Relaxed structures: P63/mmc MoTe2(0001) on Fm-3m Rb2PbCl6(111)

4 cells of MoTe2(0001) on 1 of Rb2PbCl6(111), with [2-1-10] along [10-1]; the film is strained by +1.1% and +1.1% in the plane and −0.8% along its normal. The learned potential PET-MAD placed the film on the substrate, for up to three pairs of terminations. DFT then relaxed up to 6 Å on each side of the interface, with the rest of the substrate held and the rest of the film rigid, and the same atoms of each slab alone.

The interface (24 Cl, 16 Mo, 4 Pb, 8 Rb and 32 Te atoms), relaxed in r2SCAN+rVV10:
84
Lattice="7.1708 0 0 -3.5854 6.2101 0 0 0 61.44" pbc="T T F"
Cl 1.812 1.059 6.539
Cl 5.348 1.053 6.55
Cl 3.582 4.119 6.536
Rb 0.001 4.142 6.809
Pb 0.003 0.004 7.954
Cl -0.001 2.054 9.476
Rb 3.586 2.073 9.519
Cl -1.809 5.188 9.473
Cl 1.814 5.186 9.473
Rb 0 0 12.426
Cl 3.585 0.002 12.427
Cl 1.794 3.104 12.427
Cl 5.377 3.104 12.427
Pb 3.585 2.07 13.89
Cl 1.794 1.036 15.352
Cl 5.377 1.036 15.352
Rb 0 4.14 15.353
Cl 3.585 4.138 15.352
Cl 0 2.071 18.282
Rb 3.585 2.07 18.281
Cl -1.791 5.174 18.282
Cl 1.791 5.174 18.282
Pb 0 4.14 19.744
Rb 0 0 21.208
Cl -1.791 3.106 21.207
Cl 1.791 3.106 21.207
Cl 0 6.208 21.207
Rb -0.001 4.14 24.068
Cl 1.78 1.037 24.152
Cl 5.377 1.033 24.158
Cl 3.58 4.15 24.153
Pb 7.168 0.002 25.66
Rb 3.578 2.073 26.76
Cl 0.001 2.114 27.102
Cl -1.755 5.155 27.095
Cl 1.757 5.153 27.104
Te 1.821 1.029 30.287
Te 5.383 1.029 30.287
Te 0.016 4.127 30.284
Te 3.602 4.114 30.287
Mo -3.569 6.197 32.048
Mo -1.771 3.094 32.07
Mo 1.805 3.095 32.07
Mo 0.017 6.192 32.07
Te 1.804 1.019 33.837
Te 5.4 1.019 33.837
Te 0.017 4.127 33.85
Te 3.602 4.133 33.837
Te -1.775 3.092 37.287
Te 1.811 3.092 37.287
Te -3.568 6.197 37.287
Te 0.018 6.197 37.287
Mo 1.81 1.022 39.071
Mo 5.396 1.022 39.071
Mo 0.018 4.128 39.071
Mo 3.603 4.128 39.071
Te -1.775 3.092 40.854
Te 1.81 3.092 40.854
Te -3.568 6.197 40.854
Te 0.018 6.197 40.854
Te 1.811 1.025 44.355
Te 5.396 1.025 44.355
Te 0.018 4.13 44.355
Te 3.603 4.13 44.355
Mo -1.775 3.095 46.139
Mo 1.81 3.095 46.139
Mo -3.568 6.2 46.139
Mo 0.018 6.2 46.139
Te 1.81 1.025 47.922
Te 5.396 1.025 47.922
Te 0.018 4.13 47.922
Te 3.603 4.13 47.922
Te -1.779 3.098 51.336
Te 1.807 3.098 51.336
Te -3.571 6.202 51.336
Te 0.014 6.202 51.336
Mo 1.804 1.027 53.116
Mo 5.39 1.027 53.116
Mo 0.012 4.132 53.116
Mo 3.597 4.132 53.116
Te -1.779 3.096 54.894
Te 1.806 3.096 54.894
Te -3.572 6.201 54.894
Te 0.014 6.201 54.894

The strained slab of P63/mmc MoTe2(0001) alone (16 Mo and 32 Te atoms), relaxed in r2SCAN+rVV10:
48
Lattice="7.1708 0 0 -3.5854 6.2101 0 0 0 38.4" pbc="T T F"
Te 1.816 1.01 6.883
Te 5.402 1.01 6.883
Te 0.023 4.115 6.883
Te 3.609 4.115 6.883
Mo -1.77 3.08 8.661
Mo 1.816 3.081 8.661
Mo -3.562 6.186 8.661
Mo 0.023 6.186 8.661
Te 1.817 1.01 10.442
Te 5.402 1.011 10.442
Te 0.024 4.115 10.442
Te 3.609 4.115 10.442
Te -1.775 3.082 13.91
Te 1.81 3.082 13.91
Te -3.568 6.187 13.91
Te 0.017 6.187 13.91
Mo 1.81 1.012 15.694
Mo 5.395 1.012 15.694
Mo 0.017 4.117 15.694
Mo 3.603 4.117 15.694
Te -1.776 3.082 17.477
Te 1.81 3.082 17.477
Te -3.568 6.187 17.477
Te 0.017 6.187 17.477
Te 1.81 1.015 20.978
Te 5.395 1.015 20.978
Te 0.017 4.12 20.978
Te 3.603 4.12 20.978
Mo -1.776 3.084 22.762
Mo 1.81 3.084 22.762
Mo -3.568 6.189 22.762
Mo 0.017 6.189 22.762
Te 1.81 1.014 24.544
Te 5.395 1.014 24.544
Te 0.017 4.119 24.544
Te 3.602 4.119 24.544
Te -1.779 3.087 27.959
Te 1.806 3.087 27.959
Te -3.572 6.192 27.959
Te 0.014 6.192 27.959
Mo 1.804 1.016 29.739
Mo 5.389 1.016 29.739
Mo 0.011 4.121 29.739
Mo 3.597 4.121 29.739
Te -1.78 3.086 31.517
Te 1.806 3.086 31.517
Te -3.572 6.191 31.517
Te 0.013 6.191 31.517
